Relaxed point defects in Zn2TaN3 (Cmc21)

Each is one defect in a periodic cell, named by the atoms that it adds and removes. Nearby atoms may have rearranged, and its site needn't be the most stable one. Unless it was free, the lattice is the bulk crystal's, which may come from another functional.

One interstitial Li atom (LiN36Ta12Zn24, charge -1), loosely relaxed in r2SCAN:
73
Lattice="-9.7975 0 0 -4.8988 8.5997 0 0 0 -10.7527" pbc="T T T"
Zn -11.475 6.606 -10.728
Zn -8.126 6.629 -10.739
Ta -4.871 6.615 -10.677
Li -2.039 2.73 -9.689
N -9.853 3.694 -8.865
N -4.931 0.868 -8.821
N -1.599 1.064 -8.751
N -6.487 3.839 -8.772
N -8.209 1.001 -8.739
N -3.274 3.743 -8.709
N -11.368 6.694 -8.702
N -8.262 6.703 -8.711
N -4.947 6.819 -8.663
Ta -4.867 4.774 -8.331
Ta -9.771 1.868 -8.089
Zn -6.574 1.964 -8.073
Zn -8.097 4.812 -8.083
Ta -9.813 7.616 -8.085
Zn -13.013 7.701 -8.059
Zn -6.623 7.736 -8.065
Zn -11.506 4.825 -8.024
Zn -3.34 1.872 -7.92
N -4.884 4.895 -6.183
N -9.794 1.974 -6.103
N -8.252 4.747 -6.07
N -9.809 7.707 -6.099
N -6.46 1.885 -6.046
N -3.348 1.879 -5.953
N -11.36 4.756 -6.024
N -13.076 7.661 -6.039
N -6.537 7.676 -6.046
Ta -4.912 6.756 -5.553
Zn -6.543 3.824 -5.494
Ta -4.926 0.961 -5.382
Ta -9.803 3.836 -5.414
Zn -3.261 3.831 -5.42
Zn -8.116 6.655 -5.38
Zn -8.097 0.926 -5.347
Zn -1.699 0.917 -5.31
Zn -11.502 6.653 -5.34
N -4.913 6.669 -3.573
N -6.516 3.799 -3.463
N -4.911 0.87 -3.397
N -9.803 3.733 -3.43
N -3.305 3.802 -3.387
N -8.23 0.939 -3.318
N -1.575 0.945 -3.285
N -11.375 6.687 -3.309
N -8.245 6.694 -3.347
Ta -4.928 4.764 -2.959
Ta -9.789 1.867 -2.73
Zn -6.59 1.948 -2.695
Zn -11.502 4.772 -2.684
Zn -8.094 4.793 -2.734
Zn -13.056 7.625 -2.655
Ta -9.8 7.603 -2.714
Zn -6.556 7.602 -2.674
Zn -3.205 1.958 -2.639
N -5.019 4.879 -1.054
N -9.781 1.941 -0.744
N -6.443 1.891 -0.664
N -8.206 4.751 -0.71
N -9.786 7.713 -0.731
N -3.288 1.951 -0.576
N -11.366 4.681 -0.637
N -13.116 7.55 -0.616
N -6.474 7.494 -0.636
Zn -1.664 0.744 -0.094
Ta -9.744 3.822 -0.098
Zn -6.521 3.835 -0.067
Zn -3.466 4.055 -0.104
Zn -8.078 0.868 -0.005
Ta -4.878 0.986 -0.047

One interstitial Li atom (LiN72Ta24Zn48, charge +1), loosely relaxed in r2SCAN:
145
Lattice="9.7975 5.7332 -5.3764 9.7975 -5.7332 5.3764 0 -11.4663 -5.3764" pbc="T T T"
N 9.729 -2.041 -8.884
N 9.787 -7.708 -8.828
N 8.216 -4.697 -8.75
N 6.466 -7.616 -8.736
N 13.115 -7.636 -8.747
N 11.379 -4.778 -8.733
Zn 11.479 -6.678 -8.067
Zn 8.105 -6.637 -8.085
Ta 9.833 -3.866 -8.089
N 14.617 -6.587 -6.171
N 3.326 -9.566 -6.051
N 9.797 -9.477 -6.135
N 8.225 -6.691 -6.057
N 4.901 -6.619 -6.135
N 9.799 -3.755 -6.116
N 9.804 1.963 -6.141
N 6.468 -9.561 -6.047
N 13.155 -9.566 -6.038
N 16.319 -9.53 -5.98
N 11.353 -6.697 -6.041
N 6.461 -3.841 -5.981
N 13.114 -3.816 -6.04
N 8.219 -0.979 -6.034
N 11.344 -0.978 -6.045
Zn 16.242 -7.537 -5.554
Zn 17.947 -10.659 -5.491
Zn 1.695 -10.548 -5.387
Ta 4.898 -10.48 -5.447
Zn 8.109 -10.536 -5.384
Zn 11.488 -10.529 -5.389
Ta 14.722 -10.473 -5.425
Zn 3.235 -7.674 -5.381
Zn 6.587 -7.666 -5.381
Zn 12.977 -7.675 -5.374
Ta 9.786 -7.614 -5.436
Ta 4.883 -4.769 -5.405
Zn 8.115 -4.813 -5.353
Zn 11.485 -4.805 -5.364
Ta 14.674 -4.735 -5.433
Zn 6.573 -1.93 -5.36
Ta 9.787 -1.892 -5.417
Zn 12.998 -1.924 -5.372
Zn 8.11 0.924 -5.374
Zn 11.484 0.919 -5.378
Ta 9.806 3.819 -5.436
Li 17.622 -8.704 -4.215
N 4.89 -10.567 -3.467
N 9.787 -7.708 -3.452
N 14.686 -4.859 -3.451
N 9.803 -13.446 -3.435
N 13.133 -13.372 -3.36
N 14.669 -10.585 -3.446
N 8.223 -10.492 -3.354
N 11.359 -10.483 -3.364
N 16.264 -7.658 -3.388
N 3.307 -7.628 -3.353
N 6.452 -7.62 -3.353
N 13.126 -7.623 -3.351
N 4.882 -4.857 -3.425
N 1.552 -4.776 -3.36
N 18.014 -4.762 -3.36
N 9.794 -1.979 -3.434
N 16.247 -1.905 -3.361
N 4.901 0.879 -3.446
N 14.704 0.888 -3.432
N 6.455 -13.359 -3.331
N 8.228 -4.759 -3.335
N 11.359 -4.758 -3.342
N 3.331 -1.905 -3.348
N 6.462 -1.897 -3.339
N 13.122 -1.89 -3.345
N 8.23 0.97 -3.349
N 11.36 0.975 -3.35
Ta 4.872 -12.431 -2.781
Ta 9.79 -9.572 -2.751
Ta 14.698 -6.72 -2.755
Ta 14.689 -12.45 -2.742
Zn 8.113 -12.388 -2.708
Zn 11.5 -12.379 -2.723
Zn 3.219 -9.524 -2.695
Zn 6.579 -9.52 -2.701
Zn 12.99 -9.521 -2.683
Zn 1.66 -6.669 -2.695
Ta 4.881 -6.72 -2.732
Zn 8.102 -6.66 -2.686
Zn 11.474 -6.656 -2.689
Zn 17.88 -6.617 -2.653
Zn 3.198 -3.802 -2.684
Zn 6.579 -3.796 -2.68
Ta 9.794 -3.841 -2.726
Zn 13.004 -3.791 -2.686
Zn 16.369 -3.795 -2.693
Ta 4.894 -0.981 -2.737
Ta 14.693 -0.975 -2.741
Zn 8.106 -0.926 -2.68
Zn 11.48 -0.921 -2.683
Zn 6.588 1.946 -2.697
Ta 9.793 1.894 -2.742
Zn 13.011 1.936 -2.696
Zn 16.252 -9.597 -2.57
N 9.799 -15.217 -0.763
N 9.791 -9.488 -0.767
N 14.693 -6.628 -0.775
N 4.898 -0.884 -0.751
N 14.709 -0.864 -0.753
N 8.237 -12.459 -0.656
N 11.416 -12.403 -0.69
N 6.456 -9.583 -0.672
N 13.136 -9.568 -0.659
N 8.227 -6.707 -0.658
N 11.365 -6.707 -0.663
N 4.893 -6.62 -0.75
N 16.26 -3.855 -0.667
N 3.33 -3.847 -0.659
N 6.461 -3.838 -0.653
N 13.135 -3.838 -0.662
N 9.796 -3.748 -0.741
N 1.56 -0.977 -0.669
N 8.231 -0.972 -0.652
N 11.368 -0.965 -0.656
N 18.02 -1.042 -0.699
Ta 9.859 -13.336 -0.119
Ta 9.797 -7.627 -0.061
Ta 14.694 -4.768 -0.054
Zn 8.108 -10.539 -0.011
Zn 11.482 -10.512 -0.008
Zn 6.579 -7.679 -0.012
Zn 13.008 -7.672 0.001
Ta 4.898 -4.758 -0.045
Zn 8.105 -4.809 0
Zn 11.486 -4.807 -0.01
Zn 16.365 -1.962 -0.007
Zn 3.208 -1.946 -0.02
Zn 6.585 -1.94 0.004
Ta 9.802 -1.883 -0.048
Zn 13.014 -1.938 -0.01
N 9.801 -7.727 1.922
N 8.228 -4.773 2.037
N 11.363 -4.77 2.019
Ta 9.79 -9.585 2.628
Zn 8.108 -6.69 2.646
Ta 9.799 -3.849 2.623
Zn 11.483 -6.668 2.679
Zn 6.59 -3.793 2.7
Zn 13.01 -3.803 2.674
